Relaxed structures: In0.3125Al0.0625Ga0.625As0.6875Sb0.3125/In0.0625Al0.5625Ga0.375As0.5Sb0.5 on InP(001)

Each layer is strained to the substrate's lattice, and an alloy is one quasirandom cell.

Bulk In0.3125Al0.0625Ga0.625As0.6875Sb0.3125, strained in its (001) plane (1 Al, 11 As, 10 Ga, 5 In and 5 Sb atoms), relaxed in r2SCAN+rVV10:
32
Lattice="8.3226 0 0 0 8.3226 0 0 0 11.9353" pbc="T T T"
Ga 4.152 4.17 0.544
Ga 0.027 4.081 0.64
Ga 4.164 0.009 0.723
Ga 0.005 0.058 0.813
As 6.201 0.132 2.129
Sb 6.206 4.039 2.131
Sb 2.135 4.235 2.163
As 2.133 8.269 2.155
In 6.115 6.347 3.646
Ga 2.23 6.35 3.675
In 2.129 1.998 3.794
Al 6.182 1.96 3.771
Sb 0.098 6.288 5.121
As 8.203 2.01 5.159
As 4.266 2.037 5.336
As 4.085 6.291 5.308
In 8.232 4.087 6.729
Ga 4.206 4.163 6.658
Ga 4.153 0.005 6.768
In 0.018 0.052 6.877
As 6.101 4.24 8.224
As 6.115 8.249 8.231
As 2.212 0.043 8.315
Sb 2.173 4.121 8.313
Ga 6.113 6.26 9.642
In 6.201 2.069 9.742
Ga 2.2 6.351 9.724
Ga 2.133 1.974 9.827
Sb 8.294 6.28 11.135
As 0.093 2.02 11.227
As 4.186 6.293 11.18
As 4.079 2.039 11.266

Bulk In0.0625Al0.5625Ga0.375As0.5Sb0.5, strained in its (001) plane (9 Al, 8 As, 6 Ga, 1 In and 8 Sb atoms), relaxed in r2SCAN+rVV10:
32
Lattice="8.3226 0 0 0 8.3226 0 0 0 11.9134" pbc="T T T"
Ga 4.267 4.161 0.633
Al 4.181 0.001 0.72
Al 8.185 4.046 0.713
Al 8.3 0.087 0.809
Sb 2.1 4.206 2.109
As 2.108 8.285 2.073
As 6.206 0.032 2.169
As 6.2 4.122 2.177
Al 6.229 6.244 3.498
Al 6.139 2.071 3.608
Al 2.089 6.378 3.595
In 2.194 1.974 3.735
Sb 8.288 6.292 5.148
As 4.306 2.038 5.24
Sb 8.208 2.048 5.236
Sb 4.192 6.27 5.172
Ga 4.187 4.057 6.623
Ga 4.277 0.087 6.733
Al 0 4.188 6.721
Al 8.186 8.31 6.849
Sb 2.118 0.029 8.255
As 6.193 0.029 8.278
Sb 2.133 4.126 8.255
Sb 6.21 4.147 8.263
Al 6.119 6.358 9.691
Ga 6.227 1.991 9.782
Ga 2.214 6.241 9.792
Ga 2.089 2.074 9.889
As 8.283 2.036 11.216
As 4.194 2.053 11.225
As 4.215 6.275 11.222
Sb 8.292 6.26 11.186

A superlattice of the two layers (17 Al, 28 As, 22 Ga, 9 In and 20 Sb atoms), relaxed in r2SCAN:
96
Lattice="8.3226 0 0 0 8.3226 0 0 0 35.7751" pbc="T T T"
Ga 4.21 4.064 0.506
Ga 4.219 0.086 0.715
Ga 8.321 4.204 0.685
Ga 8.311 8.321 0.869
Sb 2.171 4.213 2.117
As 2.162 8.297 2.139
As 6.202 0.123 2.19
Sb 6.197 4.065 2.183
Ga 2.282 6.344 3.63
In 6.087 6.351 3.708
In 2.114 2.011 3.801
Al 6.204 1.971 3.8
Sb 0.134 6.28 5.083
As 8.211 2.009 5.195
As 4.262 2.04 5.337
As 4.064 6.29 5.345
In 8.24 4.104 6.734
Ga 4.203 4.156 6.673
Ga 4.148 0.013 6.778
In 0.03 0.021 6.876
As 6.104 4.242 8.228
As 6.118 8.243 8.231
As 2.216 0.039 8.327
Sb 2.176 4.122 8.327
In 6.197 2.066 9.743
Ga 2.209 6.349 9.735
Ga 6.106 6.259 9.652
Ga 2.137 1.972 9.829
Sb 8.295 6.278 11.125
As 0.096 2.013 11.211
As 4.184 6.287 11.206
As 4.074 2.034 11.284
Ga 0.033 4.071 12.545
Ga 4.141 4.164 12.512
Ga 4.152 0.004 12.687
Ga 0.007 0.057 12.728
Sb 6.232 4.025 14.049
As 6.223 0.139 14.052
Sb 2.1 4.241 14.115
As 2.098 8.252 14.112
In 6.176 6.34 15.533
In 2.09 1.995 15.728
Al 6.21 1.959 15.695
Ga 2.152 6.343 15.658
As 4.121 6.286 17.14
As 4.266 2.027 17.198
As 8.192 2.007 17.177
Sb 0.038 6.267 17.195
Ga 4.228 4.171 18.477
Al 8.18 4.025 18.572
Al 4.177 8.304 18.589
Al 8.275 0.09 18.706
As 2.101 8.297 19.941
As 6.179 4.136 20.015
Sb 2.084 4.182 19.981
As 6.187 0.011 20.054
Al 6.221 6.231 21.374
Al 2.079 6.375 21.442
Al 6.125 2.077 21.453
In 2.191 1.965 21.622
Sb 4.177 6.264 23.027
Sb 8.288 6.289 23.007
As 4.31 2.037 23.104
Sb 8.189 2.051 23.093
Ga 4.181 4.056 24.48
Ga 4.276 0.08 24.589
Al 8.32 4.188 24.578
Al 8.18 8.311 24.704
Sb 2.115 0.031 26.11
As 6.191 0.03 26.132
Sb 2.129 4.126 26.109
Sb 6.206 4.153 26.114
Al 6.119 6.361 27.541
Ga 6.224 1.999 27.631
Ga 2.216 6.241 27.645
Ga 2.091 2.079 27.741
Sb 8.29 6.261 29.03
As 8.282 2.045 29.058
As 4.196 2.059 29.082
As 4.221 6.276 29.074
Ga 4.278 4.167 30.411
Al 4.187 0.003 30.48
Al 8.178 4.05 30.472
Al 8.306 0.093 30.552
As 2.106 8.281 31.816
As 6.224 0.046 31.915
Sb 2.092 4.224 31.855
As 6.215 4.122 31.965
Al 6.252 6.275 33.252
Al 6.166 2.052 33.393
Al 2.08 6.386 33.353
In 2.193 1.983 33.453
Sb 4.204 6.298 34.89
Sb 8.293 6.316 34.931
As 4.288 2.017 34.965
Sb 8.256 2.046 35.018
